Relaxed structures from a DFT study of Hf on Pt's site at the coherent twin boundary on (111) in Pt (Fm-3m)

They can include metastable forms and reference structures, such as a clean host or a free molecule. Learned potentials proposed many of the starting structures, and made any amorphous part.

A guest at one site (HfPt191), relaxed in r2SCAN:
192
Lattice="8.3613 -4.8274 0 0 9.6548 0 0 0 36.4897" pbc="T T T"
Pt 5.574 -3.218 2.227
Pt 1.399 -0.806 2.235
Pt 4.176 -0.806 2.235
Pt 6.954 -0.797 2.217
Pt 0.002 1.614 2.235
Pt 5.573 1.614 2.235
Pt 1.39 4.019 2.235
Pt 4.184 4.019 2.235
Pt 6.981 4.031 2.217
Pt 0 6.437 2.227
Pt 2.787 6.421 2.217
Pt 2.787 1.609 2.25
Pt 6.969 -4.021 4.503
Pt 5.572 -1.609 4.503
Pt 8.349 -1.602 4.491
Pt 1.394 0.805 4.527
Pt 4.18 0.805 4.527
Pt 6.967 0.806 4.503
Pt 2.787 3.218 4.527
Pt 5.587 3.226 4.491
Pt 1.393 5.63 4.503
Pt 4.182 5.63 4.503
Pt 0.002 8.046 4.503
Pt 2.787 8.031 4.491
Pt 4.183 -2.403 6.778
Pt 6.975 -2.421 6.778
Pt 2.787 0.008 6.81
Pt 5.588 -0.008 6.782
Pt 1.4 2.41 6.81
Pt 4.174 2.41 6.81
Pt 6.96 2.407 6.778
Pt 0.01 4.824 6.778
Pt 2.787 4.843 6.782
Pt 5.564 4.824 6.778
Pt 8.348 4.82 6.782
Pt 1.391 7.251 6.778
Pt 5.574 -3.218 9.085
Pt 1.394 -0.798 9.085
Pt 4.18 -0.798 9.085
Pt 6.973 -0.808 9.085
Pt 0.006 1.606 9.085
Hf 2.787 1.609 9.085
Pt 5.568 1.606 9.085
Pt 1.399 4.019 9.085
Pt 4.175 4.019 9.085
Pt 6.963 4.02 9.085
Pt 0 6.437 9.085
Pt 2.787 6.442 9.085
Pt 4.183 -2.403 11.392
Pt 6.975 -2.421 11.392
Pt 2.787 0.008 11.361
Pt 5.588 -0.008 11.388
Pt 1.4 2.41 11.361
Pt 4.174 2.41 11.361
Pt 6.96 2.407 11.392
Pt 0.01 4.824 11.392
Pt 2.787 4.843 11.388
Pt 5.564 4.824 11.392
Pt 8.348 4.82 11.388
Pt 1.391 7.251 11.392
Pt 1.394 0.805 13.644
Pt 4.18 0.805 13.644
Pt 2.787 3.218 13.644
Pt 6.969 -4.021 13.667
Pt 5.572 -1.609 13.667
Pt 8.349 -1.602 13.679
Pt 6.967 0.806 13.667
Pt 5.587 3.226 13.679
Pt 1.393 5.63 13.667
Pt 4.182 5.63 13.667
Pt 0.002 8.046 13.667
Pt 2.787 8.031 13.679
Pt 5.574 -3.218 15.944
Pt 1.399 -0.806 15.936
Pt 4.176 -0.806 15.936
Pt 0.002 1.614 15.936
Pt 2.787 1.609 15.921
Pt 5.573 1.614 15.936
Pt 1.39 4.019 15.936
Pt 4.184 4.019 15.936
Pt 0 6.437 15.944
Pt 6.954 -0.797 15.954
Pt 6.981 4.031 15.954
Pt 2.787 6.421 15.954
Pt 4.181 -2.413 18.218
Pt 6.968 -2.414 18.218
Pt 0.002 0.001 18.214
Pt 2.787 0.001 18.207
Pt 5.572 0.001 18.214
Pt 1.394 2.413 18.207
Pt 4.18 2.413 18.207
Pt 6.967 2.413 18.218
Pt 0.001 4.827 18.218
Pt 2.787 4.825 18.214
Pt 5.574 4.827 18.218
Pt 1.393 7.242 18.218
Pt 6.967 -4.023 20.491
Pt 2.787 -1.608 20.489
Pt 5.575 -1.609 20.491
Pt 1.393 0.804 20.482
Pt 4.181 0.804 20.482
Pt 6.968 0.804 20.491
Pt 0.001 3.218 20.489
Pt 2.787 3.219 20.482
Pt 5.573 3.218 20.489
Pt 1.394 5.633 20.491
Pt 4.181 5.633 20.491
Pt -0.001 8.045 20.491
Pt 5.574 -3.218 22.765
Pt 1.393 -0.803 22.76
Pt 4.181 -0.803 22.76
Pt 6.969 -0.805 22.763
Pt 0.001 1.608 22.76
Pt 2.787 1.609 22.754
Pt 5.573 1.608 22.76
Pt 1.395 4.022 22.76
Pt 4.179 4.022 22.76
Pt 6.967 4.022 22.763
Pt 0 6.437 22.765
Pt 2.787 6.438 22.763
Pt 4.181 -2.413 25.031
Pt 6.969 -2.414 25.031
Pt 0 0 25.03
Pt 2.787 0.001 25.029
Pt 5.574 0 25.03
Pt 1.394 2.413 25.029
Pt 4.18 2.413 25.029
Pt 6.967 2.413 25.031
Pt 0.001 4.827 25.031
Pt 2.787 4.827 25.03
Pt 5.573 4.827 25.031
Pt 1.393 7.242 25.031
Pt 6.968 -4.022 27.33
Pt 2.787 -1.61 27.33
Pt 5.574 -1.609 27.33
Pt 1.394 0.805 27.33
Pt 4.181 0.805 27.33
Pt 6.967 0.805 27.33
Pt -0.001 3.219 27.33
Pt 2.787 3.218 27.33
Pt 5.575 3.219 27.33
Pt 1.393 5.631 27.33
Pt 4.181 5.631 27.33
Pt 0.001 8.046 27.33
Pt 4.181 -2.413 29.629
Pt 6.969 -2.414 29.629
Pt 0 0 29.63
Pt 2.787 0.001 29.632
Pt 5.574 0 29.63
Pt 1.394 2.413 29.632
Pt 4.18 2.413 29.632
Pt 6.967 2.413 29.629
Pt 0.001 4.827 29.629
Pt 2.787 4.827 29.63
Pt 5.573 4.827 29.629
Pt 1.393 7.242 29.629
Pt 5.574 -3.218 31.896
Pt 1.393 -0.803 31.9
Pt 4.181 -0.803 31.9
Pt 6.969 -0.805 31.897
Pt 0.001 1.608 31.9
Pt 2.787 1.609 31.906
Pt 5.573 1.608 31.9
Pt 1.395 4.022 31.9
Pt 4.179 4.022 31.9
Pt 6.967 4.022 31.897
Pt 0 6.437 31.896
Pt 2.787 6.438 31.897
Pt 6.967 -4.023 34.169
Pt 2.787 -1.608 34.172
Pt 5.575 -1.609 34.169
Pt 1.393 0.804 34.178
Pt 4.181 0.804 34.178
Pt 6.968 0.804 34.169
Pt 0.001 3.218 34.172
Pt 2.787 3.219 34.178
Pt 5.573 3.218 34.172
Pt 1.394 5.633 34.169
Pt 4.181 5.633 34.169
Pt -0.001 8.045 34.169
Pt 4.181 -2.413 36.442
Pt 6.968 -2.414 36.442
Pt 0.002 0.001 36.446
Pt 5.572 0.001 36.446
Pt 6.967 2.413 36.442
Pt 0.001 4.827 36.442
Pt 2.787 4.825 36.446
Pt 5.574 4.827 36.442
Pt 1.393 7.242 36.442
Pt 2.787 0.001 36.453
Pt 1.394 2.413 36.453
Pt 4.18 2.413 36.453

A guest at one site (HfPt191), relaxed in r2SCAN:
192
Lattice="8.3613 -4.8274 0 0 9.6548 0 0 0 36.4897" pbc="T T T"
Pt 5.562 -3.211 2.219
Pt 4.181 -0.803 2.228
Pt 6.967 -0.805 2.228
Pt 2.799 1.616 2.219
Pt 5.575 1.608 2.228
Pt 1.395 4.022 2.228
Pt 4.181 4.024 2.228
Pt 0 6.422 2.219
Pt 2.786 6.436 2.228
Pt 1.394 -0.805 2.254
Pt 0 1.609 2.254
Pt 6.968 4.023 2.254
Pt 6.979 -4.029 4.538
Pt 2.804 -1.619 4.508
Pt 5.59 -1.615 4.508
Pt 1.382 0.798 4.538
Pt 4.167 0.794 4.508
Pt 6.965 0.822 4.508
Pt 0 3.238 4.508
Pt 2.771 3.212 4.508
Pt 5.557 3.209 4.508
Pt 1.396 5.649 4.508
Pt 4.194 5.621 4.508
Pt 0 8.059 4.538
Pt 4.188 -2.418 6.777
Pt 6.978 -2.423 6.788
Hf 0 0 6.837
Pt 2.774 -0.004 6.788
Pt 5.574 0 6.769
Pt 1.384 2.404 6.788
Pt 4.174 2.41 6.777
Pt 6.971 2.427 6.788
Pt 0 4.835 6.777
Pt 2.787 4.827 6.769
Pt 5.587 4.824 6.788
Pt 1.39 7.254 6.788
Pt 5.569 -3.215 9.093
Pt 1.415 -0.817 9.09
Pt 4.187 -0.802 9.078
Pt 6.962 -0.801 9.078
Pt 0 1.634 9.09
Pt 2.792 1.612 9.093
Pt 5.574 1.603 9.078
Pt 1.399 4.027 9.078
Pt 4.175 4.025 9.078
Pt 6.946 4.01 9.09
Pt 0 6.43 9.093
Pt 2.788 6.43 9.078
Pt 4.17 -2.407 11.387
Pt 6.959 -2.417 11.398
Pt 0 0 11.388
Pt 2.789 0.009 11.398
Pt 5.574 0 11.389
Pt 1.402 2.411 11.398
Pt 4.192 2.42 11.387
Pt 6.975 2.408 11.398
Pt 0 4.815 11.387
Pt 2.787 4.827 11.389
Pt 5.573 4.837 11.398
Pt 1.386 7.235 11.398
Pt 6.966 -4.022 13.665
Pt 2.783 -1.607 13.661
Pt 5.567 -1.607 13.667
Pt 1.395 0.805 13.665
Pt 4.186 0.81 13.667
Pt 6.969 0.798 13.667
Pt 0 3.214 13.661
Pt 2.794 3.22 13.667
Pt 5.578 3.22 13.661
Pt 1.392 5.625 13.667
Pt 4.176 5.637 13.667
Pt 0 8.044 13.665
Pt 5.573 -3.217 15.939
Pt 1.393 -0.804 15.936
Pt 4.179 -0.804 15.938
Pt 6.968 -0.807 15.938
Pt 0 1.609 15.936
Pt 2.789 1.61 15.939
Pt 5.576 1.61 15.938
Pt 1.394 4.021 15.938
Pt 4.182 4.024 15.938
Pt 6.968 4.023 15.936
Pt 0 6.435 15.939
Pt 2.785 6.437 15.938
Pt 4.181 -2.414 18.213
Pt 6.968 -2.414 18.211
Pt 0 0 18.211
Pt 2.787 0 18.211
Pt 5.574 0 18.213
Pt 1.393 2.414 18.211
Pt 4.18 2.414 18.213
Pt 6.967 2.414 18.211
Pt 0 4.828 18.213
Pt 2.787 4.827 18.213
Pt 5.574 4.827 18.211
Pt 1.394 7.241 18.211
Pt 6.968 -4.023 20.486
Pt 2.787 -1.609 20.486
Pt 5.575 -1.609 20.487
Pt 1.393 0.804 20.486
Pt 4.18 0.804 20.487
Pt 6.968 0.805 20.487
Pt 0 3.218 20.486
Pt 2.787 3.218 20.487
Pt 5.574 3.218 20.486
Pt 1.394 5.633 20.487
Pt 4.181 5.632 20.487
Pt 0 8.046 20.486
Pt 5.574 -3.218 22.759
Pt 1.393 -0.804 22.759
Pt 4.18 -0.805 22.759
Pt 6.968 -0.805 22.759
Pt 0 1.609 22.759
Pt 2.787 1.609 22.759
Pt 5.574 1.609 22.759
Pt 1.393 4.023 22.759
Pt 4.181 4.023 22.759
Pt 6.968 4.023 22.759
Pt 0 6.437 22.759
Pt 2.787 6.437 22.759
Pt 4.18 -2.414 25.028
Pt 6.968 -2.414 25.029
Pt 0 0 25.031
Pt 2.786 0 25.029
Pt 5.574 0 25.027
Pt 1.393 2.413 25.029
Pt 4.181 2.414 25.028
Pt 6.968 2.414 25.029
Pt 0 4.827 25.028
Pt 2.787 4.827 25.027
Pt 5.575 4.827 25.029
Pt 1.393 7.242 25.029
Pt 6.967 -4.023 27.331
Pt 2.787 -1.609 27.329
Pt 5.574 -1.609 27.326
Pt 1.394 0.805 27.331
Pt 4.181 0.805 27.326
Pt 6.968 0.804 27.326
Pt 0 3.218 27.329
Pt 2.787 3.218 27.326
Pt 5.574 3.218 27.329
Pt 1.394 5.632 27.326
Pt 4.18 5.632 27.326
Pt 0 8.045 27.331
Pt 4.182 -2.415 29.626
Pt 6.969 -2.414 29.629
Pt 0 0 29.635
Pt 2.786 -0.001 29.629
Pt 5.574 0 29.624
Pt 1.392 2.413 29.629
Pt 4.179 2.413 29.626
Pt 6.967 2.415 29.629
Pt 0 4.829 29.626
Pt 2.787 4.827 29.624
Pt 5.575 4.826 29.629
Pt 1.394 7.242 29.629
Pt 5.575 -3.219 31.897
Pt 1.394 -0.805 31.904
Pt 4.181 -0.805 31.894
Pt 6.968 -0.804 31.894
Pt 0 1.61 31.904
Pt 2.786 1.609 31.897
Pt 5.573 1.609 31.894
Pt 1.393 4.024 31.894
Pt 4.18 4.022 31.894
Pt 6.967 4.022 31.904
Pt 0 6.438 31.897
Pt 2.788 6.436 31.894
Pt 6.969 -4.023 34.177
Pt 2.786 -1.608 34.17
Pt 5.575 -1.609 34.166
Pt 1.392 0.804 34.177
Pt 4.18 0.803 34.166
Pt 6.967 0.806 34.166
Pt 0 3.217 34.17
Pt 2.786 3.218 34.166
Pt 5.575 3.219 34.17
Pt 1.394 5.633 34.166
Pt 4.181 5.631 34.166
Pt 0 8.047 34.177
Pt 4.169 -2.407 36.431
Pt 6.965 -2.418 36.449
Pt 2.785 0.004 36.449
Pt 5.574 0 36.441
Pt 1.396 2.41 36.449
Pt 4.192 2.42 36.431
Pt 6.972 2.414 36.449
Pt 0 4.815 36.431
Pt 2.787 4.827 36.441
Pt 5.576 4.831 36.449
Pt 1.389 7.241 36.449
Pt 0 0 36.466

A guest at one site (HfPt191), relaxed in r2SCAN:
192
Lattice="8.3613 -4.8274 0 0 9.6548 0 0 0 36.4897" pbc="T T T"
Pt 1.394 -0.797 2.25
Pt 4.196 -0.813 2.233
Pt 6.98 -0.808 2.236
Pt 0.007 1.605 2.25
Pt 2.78 1.605 2.25
Pt 5.565 1.601 2.236
Pt 8.358 1.621 2.236
Pt 1.394 4.041 2.233
Pt 4.169 4.019 2.236
Pt 6.952 4.014 2.233
Pt 2.79 6.449 2.236
Pt 5.583 6.428 2.236
Pt 6.981 -4.023 4.514
Pt 2.781 -1.598 4.514
Pt 5.574 -1.609 4.513
Hf 1.394 0.805 4.521
Pt 4.167 0.804 4.514
Pt 6.968 0.805 4.513
Pt 0.007 3.207 4.514
Pt 2.78 3.207 4.514
Pt 5.574 3.218 4.513
Pt 1.394 5.632 4.513
Pt 4.181 5.632 4.513
Pt 0.006 8.057 4.514
Pt 6.953 -2.405 6.79
Pt 0.006 0.003 6.779
Pt 2.782 0.003 6.779
Pt 5.566 0.008 6.787
Pt 8.358 -0.011 6.787
Pt 1.394 2.407 6.779
Pt 4.196 2.422 6.79
Pt 6.979 2.417 6.787
Pt 2.79 4.816 6.787
Pt 5.582 4.836 6.787
Pt 1.394 7.224 6.79
Pt 4.169 7.244 6.787
Pt 1.394 -0.802 9.077
Pt 4.217 -0.825 9.111
Pt 6.985 -0.806 9.096
Pt 0.002 1.608 9.077
Pt 2.785 1.608 9.077
Pt 5.564 1.595 9.096
Pt 8.354 1.625 9.096
Pt 4.163 4.022 9.096
Pt 6.932 4.002 9.111
Pt 1.394 4.065 9.111
Pt 5.584 6.422 9.096
Pt 2.795 6.452 9.096
Pt 6.972 -2.416 11.392
Pt -0.001 0 11.383
Pt 2.788 0 11.383
Pt 5.578 0 11.405
Pt 8.36 0.003 11.405
Pt 1.394 2.414 11.383
Pt 4.177 2.411 11.392
Pt 6.966 2.411 11.405
Pt 2.789 4.831 11.405
Pt 5.571 4.827 11.405
Pt 1.394 7.245 11.392
Pt 4.183 7.238 11.405
Pt 6.97 -4.024 13.663
Pt 2.787 -1.607 13.663
Pt 5.576 -1.61 13.67
Pt 1.394 0.805 13.654
Pt 4.179 0.804 13.663
Pt 6.968 0.805 13.671
Pt 0.002 3.217 13.663
Pt 2.785 3.217 13.663
Pt 5.572 3.217 13.67
Pt 1.394 5.635 13.67
Pt 4.181 5.632 13.671
Pt 0 8.048 13.663
Pt 5.575 -3.218 15.939
Pt 1.394 -0.804 15.934
Pt 4.18 -0.804 15.937
Pt 6.968 -0.805 15.939
Pt 0.001 1.609 15.934
Pt 2.786 1.609 15.934
Pt 5.574 1.609 15.939
Pt 1.394 4.022 15.937
Pt 4.181 4.022 15.939
Pt 6.969 4.023 15.937
Pt 0 6.437 15.939
Pt 2.787 6.437 15.939
Pt 4.181 -2.414 18.212
Pt 6.968 -2.414 18.212
Pt 0 0 18.21
Pt 2.787 0 18.21
Pt 5.574 0 18.212
Pt 1.394 2.413 18.21
Pt 4.18 2.413 18.212
Pt 6.968 2.414 18.212
Pt 0 4.827 18.212
Pt 2.787 4.827 18.212
Pt 5.574 4.827 18.212
Pt 1.394 7.242 18.212
Pt 6.968 -4.023 20.485
Pt 2.787 -1.609 20.485
Pt 5.575 -1.609 20.485
Pt 1.394 0.805 20.484
Pt 4.18 0.804 20.485
Pt 6.968 0.805 20.486
Pt 0 3.218 20.485
Pt 2.787 3.218 20.485
Pt 5.574 3.218 20.485
Pt 1.394 5.633 20.485
Pt 4.181 5.632 20.486
Pt 0 8.046 20.485
Pt 5.575 -3.218 22.758
Pt 1.394 -0.804 22.758
Pt 4.181 -0.805 22.758
Pt 6.968 -0.805 22.758
Pt 0 1.609 22.758
Pt 2.787 1.609 22.758
Pt 5.574 1.609 22.758
Pt 1.394 4.023 22.758
Pt 4.18 4.023 22.758
Pt 6.968 4.023 22.758
Pt 0 6.437 22.758
Pt 2.787 6.437 22.758
Pt 4.18 -2.413 25.026
Pt 6.968 -2.414 25.027
Pt 0.001 0 25.028
Pt 2.787 0 25.028
Pt 5.574 0 25.026
Pt 1.394 2.413 25.028
Pt 4.18 2.413 25.027
Pt 6.968 2.414 25.026
Pt 0 4.827 25.026
Pt 2.787 4.827 25.026
Pt 5.575 4.827 25.026
Pt 1.394 7.242 25.027
Pt 6.968 -4.023 27.327
Pt 2.787 -1.609 27.327
Pt 5.575 -1.609 27.324
Pt 1.394 0.805 27.332
Pt 4.18 0.804 27.327
Pt 6.968 0.805 27.323
Pt 0.001 3.218 27.327
Pt 2.787 3.218 27.327
Pt 5.574 3.218 27.324
Pt 1.394 5.633 27.324
Pt 4.181 5.632 27.323
Pt 0 8.046 27.327
Pt 4.181 -2.414 29.623
Pt 6.968 -2.414 29.625
Pt 0 0 29.631
Pt 2.788 0 29.631
Pt 5.575 0 29.623
Pt 1.394 2.414 29.631
Pt 4.18 2.413 29.625
Pt 6.967 2.414 29.623
Pt 0 4.828 29.623
Pt 2.787 4.828 29.623
Pt 5.574 4.827 29.623
Pt 1.394 7.242 29.625
Pt 5.574 -3.219 31.891
Pt 1.394 -0.804 31.9
Pt 4.179 -0.803 31.894
Pt 6.968 -0.804 31.891
Pt 0.001 1.609 31.9
Pt 2.786 1.609 31.9
Pt 5.574 1.608 31.891
Pt 1.394 4.02 31.894
Pt 4.18 4.023 31.891
Pt 6.97 4.024 31.894
Pt -0.001 6.437 31.891
Pt 2.788 6.437 31.891
Pt 6.969 -4.018 34.17
Pt 5.562 -1.602 34.154
Pt 8.358 -1.613 34.17
Pt 1.394 0.805 34.184
Pt 4.179 0.809 34.17
Pt 6.968 0.805 34.165
Pt 2.79 3.215 34.17
Pt 5.586 3.225 34.154
Pt 1.394 5.618 34.154
Pt 4.181 5.632 34.165
Pt 0.005 8.045 34.17
Pt 2.783 8.045 34.17
Pt 6.952 -2.405 36.429
Pt 5.574 0.002 36.442
Pt 8.359 -0.002 36.442
Pt 4.196 2.423 36.429
Pt 6.97 2.413 36.442
Pt 2.789 4.826 36.442
Pt 5.575 4.83 36.442
Pt 1.394 7.223 36.429
Pt 4.178 7.24 36.442
Pt -0.001 0 36.461
Pt 2.788 0 36.461
Pt 1.394 2.414 36.461

A guest at one site (HfPt191), relaxed in r2SCAN:
192
Lattice="8.3613 -4.8274 0 0 9.6548 0 0 0 36.4897" pbc="T T T"
Pt 5.574 -3.218 2.24
Pt 1.4 -0.794 2.239
Pt 4.174 -0.794 2.239
Pt 6.967 -0.804 2.239
Pt 0.013 1.61 2.239
Hf 2.787 1.609 2.236
Pt 5.562 1.61 2.239
Pt 1.399 4.012 2.239
Pt 4.175 4.012 2.239
Pt 6.969 4.023 2.239
Pt 0 6.437 2.24
Pt 2.787 6.436 2.239
Pt 6.978 -4.014 4.516
Pt 5.561 -1.605 4.516
Pt 8.345 -1.6 4.519
Pt 1.401 0.809 4.501
Pt 4.173 0.809 4.501
Pt 6.958 0.814 4.516
Pt 2.787 3.21 4.501
Pt 5.59 3.228 4.519
Pt 1.391 5.619 4.516
Pt 4.184 5.619 4.516
Pt 0.013 8.05 4.516
Pt 2.787 8.027 4.519
Pt 4.182 -2.414 6.795
Pt 6.967 -2.415 6.795
Pt 2.787 -0.002 6.777
Pt 5.588 -0.008 6.808
Pt 1.392 2.415 6.777
Pt 4.182 2.415 6.777
Pt 6.969 2.413 6.795
Pt 0 4.829 6.795
Pt 2.787 4.843 6.808
Pt 5.574 4.829 6.795
Pt 8.348 4.82 6.808
Pt 1.392 7.241 6.795
Pt 5.574 -3.218 9.096
Pt 1.386 -0.799 9.092
Pt 4.188 -0.799 9.092
Pt 6.987 -0.816 9.11
Pt 0.001 1.6 9.092
Pt 2.787 1.609 9.075
Pt 5.573 1.6 9.092
Pt 1.402 4.026 9.092
Pt 4.172 4.026 9.092
Pt 6.948 4.012 9.11
Pt 0 6.437 9.096
Pt 2.787 6.459 9.11
Pt 4.183 -2.41 11.398
Pt 6.97 -2.417 11.398
Pt 2.787 0.001 11.386
Pt 5.576 -0.001 11.396
Pt 1.395 2.413 11.386
Pt 4.179 2.413 11.386
Pt 6.966 2.41 11.398
Pt 0.004 4.827 11.398
Pt 2.787 4.829 11.396
Pt 5.57 4.827 11.398
Pt 8.36 4.826 11.396
Pt 1.392 7.244 11.398
Pt 6.968 -4.022 13.665
Pt 2.787 -1.608 13.664
Pt 5.574 -1.609 13.665
Pt 1.395 0.805 13.66
Pt 4.18 0.805 13.66
Pt 6.967 0.805 13.665
Pt 0.001 3.218 13.664
Pt 2.787 3.217 13.66
Pt 5.573 3.218 13.664
Pt 1.394 5.631 13.665
Pt 4.181 5.631 13.665
Pt 0.001 8.046 13.665
Pt 5.574 -3.218 15.936
Pt 1.394 -0.804 15.936
Pt 4.18 -0.804 15.936
Pt 6.968 -0.804 15.936
Pt 0.001 1.609 15.936
Pt 2.787 1.609 15.933
Pt 5.574 1.609 15.936
Pt 1.394 4.022 15.936
Pt 4.18 4.022 15.936
Pt 6.968 4.023 15.936
Pt 0 6.437 15.936
Pt 2.787 6.436 15.936
Pt 4.181 -2.414 18.21
Pt 6.968 -2.414 18.21
Pt 0 0 18.209
Pt 2.787 0 18.209
Pt 5.574 0 18.209
Pt 1.394 2.414 18.209
Pt 4.18 2.414 18.209
Pt 6.968 2.414 18.21
Pt 0 4.827 18.21
Pt 2.787 4.827 18.209
Pt 5.574 4.827 18.21
Pt 1.394 7.241 18.21
Pt 6.968 -4.023 20.483
Pt 2.787 -1.608 20.484
Pt 5.575 -1.609 20.483
Pt 1.394 0.805 20.484
Pt 4.18 0.805 20.484
Pt 6.968 0.804 20.483
Pt 0.001 3.218 20.484
Pt 2.787 3.218 20.484
Pt 5.574 3.218 20.484
Pt 1.394 5.632 20.483
Pt 4.18 5.632 20.483
Pt 0 8.046 20.483
Pt 5.574 -3.218 22.755
Pt 1.394 -0.804 22.756
Pt 4.18 -0.804 22.756
Pt 6.967 -0.804 22.755
Pt 0 1.609 22.756
Pt 2.787 1.609 22.759
Pt 5.574 1.609 22.756
Pt 1.394 4.022 22.756
Pt 4.181 4.022 22.756
Pt 6.968 4.023 22.755
Pt 0 6.437 22.755
Pt 2.787 6.436 22.755
Pt 4.18 -2.414 25.023
Pt 6.968 -2.413 25.023
Pt 0.002 0.001 25.025
Pt 2.787 0.001 25.029
Pt 5.573 0.001 25.025
Pt 1.394 2.413 25.029
Pt 4.18 2.413 25.029
Pt 6.968 2.414 25.023
Pt 0 4.827 25.023
Pt 2.787 4.826 25.025
Pt 5.575 4.827 25.023
Pt 1.394 7.241 25.023
Pt 6.967 -4.023 27.321
Pt 2.787 -1.609 27.323
Pt 5.575 -1.61 27.321
Pt 1.393 0.804 27.331
Pt 4.181 0.804 27.331
Pt 6.968 0.804 27.321
Pt 0 3.218 27.323
Pt 2.787 3.219 27.331
Pt 5.574 3.218 27.323
Pt 1.393 5.633 27.321
Pt 4.181 5.633 27.321
Pt 0 8.045 27.321
Pt 4.181 -2.413 29.62
Pt 6.968 -2.415 29.62
Pt 0.002 0.001 29.623
Pt 2.787 0.001 29.629
Pt 5.572 0.001 29.623
Pt 1.394 2.413 29.629
Pt 4.18 2.413 29.629
Pt 6.967 2.413 29.62
Pt 0.001 4.828 29.62
Pt 2.787 4.825 29.623
Pt 5.573 4.828 29.62
Pt 1.393 7.242 29.62
Pt 5.574 -3.218 31.891
Pt 1.399 -0.805 31.896
Pt 4.176 -0.805 31.896
Pt 6.955 -0.797 31.88
Pt 0.002 1.614 31.896
Pt 2.787 1.609 31.91
Pt 5.572 1.614 31.896
Pt 1.39 4.019 31.896
Pt 4.184 4.019 31.896
Pt 6.981 4.03 31.88
Pt 0 6.437 31.891
Pt 2.787 6.422 31.88
Pt 6.968 -4.02 34.167
Pt 5.572 -1.61 34.167
Pt 8.345 -1.6 34.153
Pt 1.393 0.804 34.184
Pt 4.182 0.804 34.184
Pt 6.967 0.807 34.167
Pt 2.787 3.219 34.184
Pt 5.59 3.227 34.153
Pt 1.392 5.63 34.167
Pt 4.183 5.63 34.167
Pt 0.002 8.045 34.167
Pt 2.787 8.027 34.153
Pt 5.59 -0.009 36.447
Pt 2.787 4.845 36.447
Pt 8.346 4.818 36.447
Pt 4.184 -2.402 36.45
Pt 6.976 -2.422 36.45
Pt 2.787 0.007 36.461
Pt 1.399 2.41 36.461
Pt 4.175 2.41 36.461
Pt 6.959 2.405 36.45
Pt 0.012 4.824 36.45
Pt 5.562 4.824 36.45
Pt 1.39 7.253 36.45
